Relaxed structures from a DFT study of gaseous NbF; name: niobium monofluoride

They can include metastable forms and fragments. An ion may have rearranged or come apart. Learned potentials proposed many of the starting structures.

The neutral form of NbF (1 F and 1 Nb atoms, quintet), relaxed in ωB97X-D3(BJ):
2
pbc="F F F"
Nb 0.93 -0.032 0.152
F -0.93 0.032 -0.152

The cation of NbF (1 F and 1 Nb atoms, charge +1, quartet), relaxed in ωB97X-D3(BJ):
2
pbc="F F F"
Nb 0.894 -0.031 0.139
F -0.894 0.031 -0.139

The anion of NbF (1 F and 1 Nb atoms, charge -1, quartet), relaxed in ωB97X-D3(BJ):
2
pbc="F F F"
Nb 0.952 -0.019 0.164
F -0.952 0.019 -0.164
